Relaxed structures from a DFT study of the aqueous equilibrium [Cu(C2H3N3)(H2O)2]⁺ ⇌ [Cu(C2H3N3)(OH)] + H2O + H⁺; ligand, in any protonation state: 1,2,4-triazole

They can include metastable forms and fragments. Learned potentials proposed many of the starting structures.

A dissolved species (2 C, 1 Cu, 5 H, 3 N and 1 O atoms, charge +1, singlet), relaxed in B3LYP-D4 in a continuum of water:
12
pbc="F F F"
Cu 0.591 -1.123 0.851
C -0.495 0.428 -1.35
N -0.11 0.365 -0.072
C -0.343 1.624 0.42
N -0.844 2.437 -0.486
N -0.931 1.664 -1.59
H -0.468 -0.373 -2.087
H -0.137 1.919 1.447
O 1.304 -2.607 1.837
H 0.665 -3.304 2.067
H -1.294 2.037 -2.469
H 2.061 -3.065 1.432

A dissolved species (2 C, 1 Cu, 7 H, 3 N and 2 O atoms, charge +1, singlet), relaxed in B3LYP-D4 in a continuum of water:
15
pbc="F F F"
Cu 0.548 -0.119 -1.026
C -0.79 0.031 1.56
N -0.894 -0.076 0.233
C -2.242 -0.137 0.003
N -2.954 -0.075 1.11
N -2.019 0.031 2.078
H 0.126 0.106 2.144
H -2.682 -0.228 -0.988
O 2.498 -0.207 0.137
O 1.534 -0.214 -2.746
H 3.241 0.24 -0.299
H 2.401 0.226 -2.742
H -2.282 0.1 3.062
H 1.077 0.114 -3.537
H 2.439 0.209 1.012

A dissolved species (2 C, 1 Cu, 9 H, 3 N and 3 O atoms, charge +1, singlet), relaxed in B3LYP-D4 in a continuum of water:
18
pbc="F F F"
Cu 0.152 -0.089 -0.77
C 0.833 0.803 1.99
N -0.067 0.349 1.116
C -1.218 0.241 1.849
N -1.067 0.602 3.108
N 0.235 0.953 3.176
H 1.881 1.024 1.8
H -2.163 -0.108 1.437
O 0.94 -1.983 -1.611
O 0.851 0.927 -2.51
O -1.916 -0.634 -1.581
H 0.648 1.282 4.049
H 1.91 -2 -1.653
H 0.707 -2.754 -1.071
H 1.351 0.345 -3.105
H 1.447 1.672 -2.334
H -1.941 -0.659 -2.55
H -2.582 0.028 -1.338

A dissolved species (2 C, 1 Cu, 7 H, 3 N and 2 O atoms, charge +1, singlet), relaxed in B3LYP-D4 in a continuum of water:
15
pbc="F F F"
Cu -0.774 -1.249 -0.243
C 1.173 2.152 0.34
N 0.101 2.714 -0.281
C -0.74 1.701 -0.584
N -0.202 0.571 -0.165
N 1.01 0.855 0.421
H 2.029 2.715 0.708
H -1.697 1.813 -1.088
O 1.316 -1.921 0.795
O -1.633 -2.991 -0.409
H -0.043 3.705 -0.481
H 1.537 -0.968 0.885
H 1.182 -2.237 1.701
H -2.237 -3.111 -1.16
H -1.022 -3.747 -0.437

A dissolved species (2 C, 1 Cu, 9 H, 3 N and 3 O atoms, charge +1, singlet), relaxed in B3LYP-D4 in a continuum of water:
18
pbc="F F F"
Cu -0.597 -0.316 0.353
C 2.271 0.446 0.165
N 0.994 0.698 -0.129
C 1.046 1.834 -0.892
N 2.273 2.281 -1.074
N 3.031 1.391 -0.4
H 2.659 -0.377 0.761
H 0.165 2.321 -1.307
O -1.602 -1.03 2.064
O -1.112 -2.184 -0.789
O -2.464 0.732 -0.474
H -2.98 0.101 -1.002
H -0.577 -2.288 -1.592
H -1.026 -1.263 2.809
H -2.131 -1.827 1.897
H 4.046 1.482 -0.362
H -3.062 0.986 0.247
H -0.935 -2.987 -0.274

A dissolved species (2 C, 1 Cu, 9 H, 3 N and 3 O atoms, charge +1, singlet), relaxed in B3LYP-D4 in a continuum of water:
18
pbc="F F F"
Cu -0.024 0.074 -0.982
C -0.545 0.915 2.931
N -1.754 1.35 2.583
C -1.79 1.17 1.242
N -0.666 0.649 0.756
N 0.116 0.492 1.847
H -0.119 0.89 3.933
H -2.636 1.419 0.604
O -0.449 -2.048 -1.535
O 2.096 -0.571 0.15
O 0.646 0.501 -2.861
H 0.344 -0.114 -3.549
H -0.697 -2.166 -2.466
H 2.301 -1.51 0.025
H 0.431 1.385 -3.2
H 2.88 -0.1 -0.174
H 1.056 0.094 1.73
H -1.188 -2.429 -1.035

A dissolved species (2 C, 1 Cu, 7 H, 3 N and 2 O atoms, charge +1, singlet), relaxed in B3LYP-D4 in a continuum of water:
15
pbc="F F F"
Cu 0.221 0.662 -1.316
C -0.382 -1.204 2.128
N -0.704 -2.265 1.338
C -0.562 -1.847 0.061
N -0.171 -0.587 0.073
N -0.056 -0.177 1.382
H -0.4 -1.227 3.216
H -0.744 -2.458 -0.82
O 0.619 1.683 -2.927
O 0.58 2.373 0.383
H 0.27 1.33 -3.763
H 0.457 1.67 1.059
H -0.995 -3.193 1.646
H 1.515 2.622 0.445
H 0.354 2.618 -2.904

A dissolved species (2 C, 1 Cu, 5 H, 3 N and 1 O atoms, charge +1, singlet), relaxed in B3LYP-D4 in a continuum of water:
12
pbc="F F F"
Cu 0.585 -1.125 0.853
C -0.501 0.429 -1.346
N -0.123 0.362 -0.065
C -0.366 1.617 0.43
N -0.867 2.431 -0.474
N -0.943 1.663 -1.582
H -0.465 -0.369 -2.085
H -0.168 1.909 1.46
O 1.311 -2.608 1.832
H 0.707 -3.359 1.965
H -1.303 2.038 -2.461
H 2.132 -2.989 1.473

A dissolved species with 12 outer waters (2 C, 1 Cu, 31 H, 3 N and 14 O atoms, charge +1, singlet), relaxed in B3LYP-D4 in a continuum of water:
51
pbc="F F F"
Cu -1.457 0.771 -0.409
C -2.404 0.313 2.265
N -2.664 0.221 0.957
C -3.815 -0.515 0.897
N -4.258 -0.87 2.088
N -3.354 -0.333 2.937
H -1.562 0.821 2.728
H -4.314 -0.782 -0.032
O 0.487 1.148 0.901
O -0.388 1.052 -1.991
H 1.131 1.658 0.368
H 0.493 1.503 -1.864
H -3.371 -0.485 3.967
H -0.773 1.244 -2.891
H 0.627 1.354 1.858
O -1.548 1.201 -4.372
H -1.006 1.542 -5.099
H -1.577 0.219 -4.504
O 0.72 1.508 3.603
H 1.622 1.67 3.918
H 0.459 0.64 3.996
O -1.596 -1.546 -4.413
H -1.23 -1.968 -5.205
H -0.935 -1.717 -3.7
O -2.737 -0.747 5.611
H -2.805 0.025 6.193
H -1.784 -0.796 5.354
O 1.141 -1.46 0.407
H 0.897 -0.517 0.591
H 0.751 -1.65 -0.474
O -0.17 -0.918 4.586
H -0.26 -1.509 3.789
H 0.472 -1.361 5.162
O -0.441 -2.505 2.399
H -1.353 -2.464 2.074
H 0.114 -2.168 1.65
O 3.386 -0.4 -1.08
H 3.264 -0.867 -1.934
H 2.738 -0.83 -0.483
O 0.232 -1.663 -2.308
H 1.109 -1.735 -2.746
H 0.08 -0.696 -2.216
O 3.461 4.066 -2.312
H 2.986 4.56 -2.999
H 3.684 4.734 -1.644
O 1.992 1.966 -1.274
H 2.582 1.17 -1.27
H 2.516 2.714 -1.642
O 2.781 -1.747 -3.479
H 3.201 -2.605 -3.65
H 2.876 -1.249 -4.307

A dissolved species with 12 outer waters (2 C, 1 Cu, 31 H, 3 N and 14 O atoms, charge +1, singlet), relaxed in B3LYP-D4 in a continuum of water:
51
pbc="F F F"
Cu -0.761 0.334 -0.923
C 1.626 3.488 -1.185
N 0.475 4.194 -1.032
C -0.509 3.278 -0.924
N 0.018 2.068 -1.009
N 1.375 2.2 -1.175
H 2.608 3.943 -1.301
H -1.564 3.507 -0.789
O 1.624 -0.588 -1.166
O -1.777 -1.281 -0.726
H 0.373 5.243 -1.005
H 1.873 0.361 -1.213
H 1.761 -0.865 -0.225
H -2.618 -1.375 -1.261
H -1.256 -2.126 -0.905
O -2.883 -4.373 -2.279
H -3.302 -5.039 -1.713
H -2.013 -4.18 -1.854
O 0.661 -3.909 1.212
H 1.091 -3.028 1.335
H -0.099 -3.905 1.841
O 4.26 -1.26 2.653
H 4.643 -0.368 2.656
H 4.226 -1.511 3.59
O -1.527 -3.745 2.925
H -1.882 -2.878 2.612
H -2.217 -4.391 2.714
O -3.968 -1.867 -2.106
H -4.021 -1.487 -2.996
H -3.674 -2.805 -2.238
O -0.064 0.299 2.545
H -0.121 1.089 1.986
H -0.905 -0.191 2.379
O 1.784 -1.394 1.42
H 2.649 -1.313 1.885
H 1.161 -0.773 1.874
O 0.195 6.912 -0.941
H 0.655 7.272 -0.143
H 0.611 7.354 -1.697
O -0.5 -3.526 -1.196
H -0.058 -3.738 -0.329
H 0.227 -3.318 -1.833
O 1.537 -2.703 -2.844
H 1.228 -2.433 -3.722
H 1.638 -1.861 -2.331
O -2.267 -1.267 1.982
H -3.156 -0.933 2.173
H -2.194 -1.291 0.996
O 1.4 7.785 1.367
H 2.364 7.666 1.366
H 1.274 8.729 1.552

A dissolved species with 12 outer waters (2 C, 1 Cu, 33 H, 3 N and 15 O atoms, charge +1, singlet), relaxed in B3LYP-D4 in a continuum of water:
54
pbc="F F F"
Cu -0.569 0.566 0.024
C 1.885 -1.086 0.377
N 1.178 0.002 0.708
C 1.951 0.626 1.642
N 3.076 -0.021 1.888
N 3.018 -1.101 1.08
H 1.595 -1.849 -0.345
H 1.676 1.556 2.135
O -1.418 2.452 0.89
O -2.479 -0.446 0.26
O -0.914 1.002 -2.102
H 3.796 -1.806 1.065
H -0.716 2.975 1.346
H -1.673 2.974 0.097
H -2.415 -1.427 0.205
H -2.867 -0.178 1.122
H -1.799 0.619 -2.31
H -0.252 0.451 -2.593
O -3.184 1.031 2.452
H -2.628 1.677 1.954
H -4.075 1.411 2.459
O -1.976 3.471 -1.625
H -1.564 4.275 -1.977
H -1.443 2.715 -1.968
O -3.796 -2.569 -2.725
H -3.832 -1.586 -2.635
H -4.714 -2.867 -2.632
O -2.154 -3.014 -0.596
H -2.361 -3.836 -0.126
H -2.806 -2.956 -1.344
O 6.885 -1.621 2.753
H 6.346 -0.858 3.086
H 7.107 -2.138 3.543
O 0.558 3.823 2.205
H 1.333 3.974 1.641
H 0.288 4.71 2.491
O 0.309 -2.971 -1.848
H 0.339 -3.761 -2.407
H -0.569 -3.009 -1.396
O -3.513 0.09 -2.193
H -3.315 -0.033 -1.234
H -3.992 0.95 -2.263
O 5.126 -2.873 1.084
H 4.889 -3.731 1.467
H 5.789 -2.482 1.71
O -4.517 2.657 -2.362
H -3.658 3.058 -2.092
H -5.139 2.893 -1.657
O 0.903 -0.665 -3.204
H 0.675 -1.519 -2.756
H 0.797 -0.838 -4.151
O 5.309 0.493 3.486
H 4.484 0.331 2.958
H 5.026 0.459 4.413

A dissolved species (2 C, 1 Cu, 4 H, 3 N and 1 O atoms, singlet), relaxed in B3LYP-D4 in a continuum of water:
11
pbc="F F F"
Cu 1.857 0.398 -0.123
C -0.489 -1.332 0.245
N 0.037 -0.078 0.073
C -1.027 0.73 0.073
N -2.119 -0.018 0.238
N -1.802 -1.326 0.348
H 0.112 -2.238 0.29
H -1.032 1.813 -0.039
O 3.636 0.861 -0.23
H -3.089 0.296 0.283
H 3.917 0.894 -1.157

A dissolved species (2 C, 1 Cu, 4 H, 3 N and 1 O atoms, singlet), relaxed in B3LYP-D4 in a continuum of water:
11
pbc="F F F"
Cu -0.787 0.085 -1.947
C 1.516 0.473 1.257
N 0.567 -0.331 1.815
C -0.336 -0.58 0.843
N 0.048 0.045 -0.256
N 1.223 0.714 0.002
H 2.384 0.848 1.795
H -1.226 -1.195 0.96
O -1.536 0.082 -3.629
H -2.392 0.534 -3.614
H 0.539 -0.676 2.774

A dissolved species (2 C, 1 Cu, 4 H, 3 N and 1 O atoms, singlet), relaxed in B3LYP-D4 in a continuum of water:
11
pbc="F F F"
Cu 0.059 1.903 -0.01
C 0.493 -0.761 1.148
N 0.003 0.018 0.132
C -0.518 -0.856 -0.734
N -0.34 -2.084 -0.245
N 0.297 -2.048 0.945
H 0.991 -0.362 2.029
H -1.008 -0.633 -1.68
O 0.071 3.745 -0.077
H 0.578 4.047 -0.845
H -0.625 -2.97 -0.665

A dissolved species (2 C, 1 Cu, 4 H, 3 N and 1 O atoms, singlet), relaxed in B3LYP-D4 in a continuum of water:
11
pbc="F F F"
Cu -0.472 -0.219 1.316
C 1.206 -0.196 -2.248
N 0.399 0.869 -2.486
C -0.26 0.993 -1.328
N 0.116 0.063 -0.434
N 1.073 -0.713 -1.032
H 1.906 -0.601 -2.98
H -1.016 1.748 -1.111
O -1.121 -0.478 3.109
H -1.243 -1.403 3.383
H -0.588 -0.063 3.81

A dissolved species (2 C, 1 Cu, 4 H, 3 N and 1 O atoms, singlet), relaxed in B3LYP-D4 in a continuum of water:
11
pbc="F F F"
Cu -0.815 0.069 -1.934
C 1.501 0.457 1.26
N 0.561 -0.356 1.818
C -0.345 -0.606 0.85
N 0.028 0.028 -0.247
N 1.2 0.703 0.009
H 2.37 0.835 1.795
H -1.231 -1.227 0.969
O -1.589 0.041 -3.604
H -2.223 0.767 -3.692
H 0.542 -0.709 2.776

A dissolved species with 12 outer waters (2 C, 1 Cu, 28 H, 3 N and 13 O atoms, singlet), relaxed in B3LYP-D4 in a continuum of water:
47
pbc="F F F"
Cu 0.156 2.227 -0.616
C 2.564 1.636 -3.654
N 2.645 2.985 -3.745
C 1.843 3.404 -2.754
N 1.299 2.377 -2.093
N 1.767 1.23 -2.675
H 3.093 0.946 -4.311
H 1.646 4.446 -2.504
O -0.969 1.734 0.838
H -0.705 0.78 1.043
H -0.882 2.245 1.7
O -2.21 -0.862 -2.184
H -1.238 -0.814 -2.026
H -2.607 -0.216 -1.557
O 0.497 1.077 4.746
H 0.714 0.214 4.316
H -0.034 0.845 5.523
O 0.511 -0.991 -1.603
H 1.044 -0.241 -1.988
H 0.431 -0.84 -0.635
O 1.151 -1.264 3.451
H 0.602 -2.081 3.587
H 2.076 -1.552 3.489
O -2.232 -3.424 -1.128
H -2.345 -2.528 -1.53
H -1.304 -3.657 -1.362
O -0.669 2.96 3.153
H -0.277 2.27 3.75
H -1.516 3.197 3.561
O -2.111 -2.624 1.434
H -2.996 -2.313 1.675
H -2.192 -2.987 0.507
O -0.568 -3.362 3.61
H -1.123 -3.213 2.809
H -0.182 -4.243 3.494
O -0.163 -0.727 1.098
H -0.9 -1.376 1.219
H 0.425 -0.868 1.876
O 0.451 -3.705 -1.885
H 0.593 -2.728 -1.819
H 1.048 -4.091 -1.227
O 4.078 4.521 -5.527
H 3.577 3.962 -4.867
H 4.913 4.736 -5.085
O -3.355 1.001 -0.427
H -3.947 0.584 0.217
H -2.595 1.329 0.103

A dissolved species with 12 outer waters (2 C, 1 Cu, 28 H, 3 N and 13 O atoms, singlet), relaxed in B3LYP-D4 in a continuum of water:
47
pbc="F F F"
Cu 0.542 0.047 -0.694
C -2.239 -0.444 -1.509
N -1.336 -0.08 -0.55
C -2.087 0.164 0.534
N -3.364 -0.045 0.227
N -3.478 -0.43 -1.062
H -1.968 -0.714 -2.528
H -1.73 0.482 1.511
O 2.385 0.174 -0.735
H -4.215 0.054 0.842
H 2.773 0.326 -1.619
O 0.929 1.464 2.308
H 1.623 1.912 1.774
H 0.771 2.053 3.061
O 6.088 -0.099 0.631
H 5.311 -0.7 0.558
H 5.903 0.627 -0.003
O 3.975 0.801 -3.063
H 4.503 1.34 -2.429
H 3.578 1.446 -3.667
O 5.314 2.101 -1.017
H 4.579 2.37 -0.414
H 5.877 2.884 -1.12
O 3.719 -1.562 0.637
H 3.607 -2.452 0.272
H 3.179 -0.94 0.041
O -5.626 0.231 1.737
H -6.381 0.044 1.12
H -5.695 -0.438 2.435
O -7.585 -0.206 -0.098
H -8.168 -0.949 0.122
H -7.065 -0.507 -0.891
O -6.032 -0.905 -2.209
H -6.09 -1.867 -2.406
H -5.124 -0.767 -1.847
O 2.666 -0.658 3.066
H 2.954 -1.078 2.223
H 1.988 0.003 2.806
O -6.282 -3.632 -2.788
H -6.069 -4.189 -2.023
H -5.659 -3.919 -3.474
O 3.144 2.254 0.724
H 2.865 1.449 0.188
H 3.716 1.909 1.448
O 4.77 1.192 2.766
H 4.09 0.521 3.004
H 5.346 0.73 2.115

A dissolved species with 12 outer waters (2 C, 1 Cu, 30 H, 3 N and 14 O atoms, singlet), relaxed in B3LYP-D4 in a continuum of water:
50
pbc="F F F"
Cu 0.075 1.541 -0.712
C 0.151 1.402 -4.686
N 0.536 2.696 -4.601
C 0.533 2.922 -3.276
N 0.17 1.835 -2.586
N -0.076 0.849 -3.5
H 0.034 0.859 -5.624
H 0.791 3.869 -2.803
O -0.36 1.544 1.172
H 0.117 0.875 1.742
H -0.332 2.422 1.637
O 1.843 -0.129 -0.614
H 2.423 -0.417 0.13
H 2.416 -0.078 -1.394
O 3.062 -1.279 1.55
H 2.931 -2.229 1.296
H 3.947 -1.211 1.939
O -1.696 -3.152 4.114
H -2.571 -3.005 4.503
H -1.096 -2.52 4.582
O -1.391 -1.413 -2.669
H -0.841 -1.821 -1.964
H -0.86 -0.628 -2.991
O -2.849 0.169 1.13
H -3.089 0.096 0.173
H -2.067 0.76 1.147
O 0.259 -2.406 -0.593
H -0.321 -2.309 0.199
H 0.787 -1.574 -0.624
O -1.319 -2.036 1.62
H -1.972 -1.303 1.482
H -1.558 -2.487 2.464
O 1.126 4.449 -6.635
H 2.085 4.403 -6.762
H 0.934 3.804 -5.893
O -3.488 -0.134 -1.524
H -3.533 0.721 -1.977
H -2.724 -0.61 -1.951
O -0.339 3.952 2.358
H -0.788 3.958 3.218
H 0.557 4.274 2.548
O 2.366 -3.736 0.619
H 2.018 -4.34 1.292
H 1.568 -3.376 0.158
O 0.668 -0.435 2.618
H 0.025 -1.078 2.222
H 1.558 -0.726 2.309
O 0.139 -1.369 5.158
H -0.235 -0.658 5.699
H 0.385 -0.941 4.301
